Relaxed structures: I4/mcm CuAl2(101) on P63/mmc Ru(0001)

2 cells of CuAl2(101) on 7 of Ru(0001), with [11-1] along [1-100]; the film is strained by +0.1% and −4.0% in the plane and +2.4% along its normal. The learned potential PET-MAD placed the film on the substrate, for up to three pairs of terminations. DFT then relaxed up to 6 Å on each side of the interface, with the rest of the substrate held and the rest of the film rigid, and the same atoms of each slab alone.

The interface (28 Al, 14 Cu and 42 Ru atoms), relaxed in r2SCAN+rVV10:
84
Lattice="0 4.6751 0 -9.4471 -2.3375 0 0 0 38.4" pbc="T T F"
Ru -6.747 -0.78 6.992
Ru -4.048 -0.78 6.992
Ru -8.097 1.557 6.992
Ru -5.397 1.557 6.992
Ru -2.698 1.557 6.992
Ru 0.001 1.557 6.992
Ru -1.349 3.895 6.992
Ru -8.097 -1.558 9.045
Ru -6.748 0.779 9.045
Ru -4.049 0.779 9.045
Ru -1.349 0.779 9.045
Ru -5.398 3.117 9.045
Ru -2.699 3.117 9.045
Ru 0 3.117 9.045
Ru -6.749 -0.78 11.196
Ru -4.049 -0.78 11.196
Ru -8.098 1.557 11.196
Ru -5.399 1.557 11.196
Ru -2.7 1.557 11.196
Ru -0.001 1.557 11.196
Ru -1.35 3.895 11.196
Ru -8.108 -1.561 13.342
Ru -6.748 0.787 13.343
Ru -0.012 3.116 13.34
Ru -4.054 0.774 13.355
Ru -1.369 0.773 13.351
Ru -5.397 3.108 13.359
Ru -2.708 3.1 13.358
Ru -6.756 -0.757 15.424
Ru -8.112 1.556 15.427
Ru -4.047 -0.767 15.478
Ru -5.382 1.546 15.498
Ru -2.72 1.542 15.498
Ru -0.012 1.57 15.455
Ru -1.354 3.887 15.457
Ru -8.069 -1.571 17.47
Ru -1.325 0.746 17.538
Ru -6.766 0.818 17.521
Ru -5.458 3.137 17.527
Ru -9.433 0.799 17.55
Ru -2.693 3.093 17.567
Ru -4.039 0.773 17.652
Al -9.109 -0.783 19.551
Al -4.257 2.703 19.596
Cu -6.906 2.37 19.678
Al -1.436 3.803 19.744
Al -6.11 0.041 19.833
Cu -2.226 1.424 19.753
Al -8.548 1.329 21.323
Al -3.839 0.274 21.354
Cu -7.751 -1.02 21.619
Cu -2.983 2.605 21.696
Al -0.888 1.266 21.968
Al -5.593 2.471 21.956
Al -6.164 0.193 23.235
Al -1.413 3.71 23.275
Cu -8.693 0.098 23.552
Cu -3.984 3.662 23.567
Al -3.264 1.326 23.912
Al -7.98 2.443 23.887
Al -0.852 1.229 25.139
Al -5.575 2.398 25.139
Cu -4.857 0.06 25.481
Cu -0.134 3.567 25.481
Al -7.389 0 25.779
Al -2.666 3.507 25.779
Al -3.314 1.255 27.099
Al -8.038 2.424 27.099
Cu -1.114 0.023 27.365
Cu -5.837 1.192 27.365
Al -5.127 -1.153 27.74
Al -0.403 2.354 27.74
Al -7.427 -0.019 28.916
Al -2.703 3.487 28.916
Cu -2.058 1.159 29.283
Cu -6.781 2.328 29.283
Al -4.603 1.109 29.633
Al -9.327 2.277 29.633
Al -5.329 -1.166 30.992
Al -0.605 2.341 30.992
Cu -7.816 -1.151 31.244
Cu -3.092 2.355 31.244
Al -2.671 -0.007 31.441
Al -7.395 1.162 31.441

The strained slab of I4/mcm CuAl2(101) alone (28 Al and 14 Cu atoms), relaxed in r2SCAN+rVV10:
42
Lattice="0 4.6751 0 -9.4471 -2.3375 0 0 0 25.6" pbc="T T F"
Al -9.13 -1.139 6.847
Al -4.406 2.367 6.847
Cu -2.127 1.382 7.071
Cu -6.851 2.551 7.071
Al -6.185 0.204 7.468
Al -1.461 3.711 7.468
Al -3.76 0.219 8.661
Al -8.483 1.387 8.661
Cu -7.79 -0.947 9.041
Cu -3.066 2.56 9.041
Al -0.891 1.347 9.329
Al -5.614 2.515 9.329
Al -6.212 0.257 10.568
Al -1.489 3.763 10.568
Cu -4.039 -0.976 10.917
Cu -8.762 0.192 10.917
Al -3.321 1.356 11.24
Al -8.045 2.525 11.24
Al -0.92 1.309 12.468
Al -5.644 2.478 12.468
Cu -4.926 0.14 12.81
Cu -0.202 3.646 12.81
Al -7.458 0.08 13.108
Al -2.734 3.586 13.108
Al -3.383 1.334 14.429
Al -8.106 2.503 14.429
Cu -1.182 0.102 14.694
Cu -5.906 1.271 14.694
Al -5.195 -1.073 15.069
Al -0.472 2.433 15.069
Al -7.495 0.06 16.246
Al -2.772 3.567 16.246
Cu -2.126 1.239 16.613
Cu -6.85 2.408 16.613
Al -9.395 -2.318 16.962
Al -4.671 1.188 16.962
Al -5.397 -1.086 18.321
Al -0.674 2.42 18.321
Cu -7.884 -1.072 18.573
Cu -3.161 2.434 18.573
Al -2.74 0.073 18.77
Al -7.463 1.241 18.77
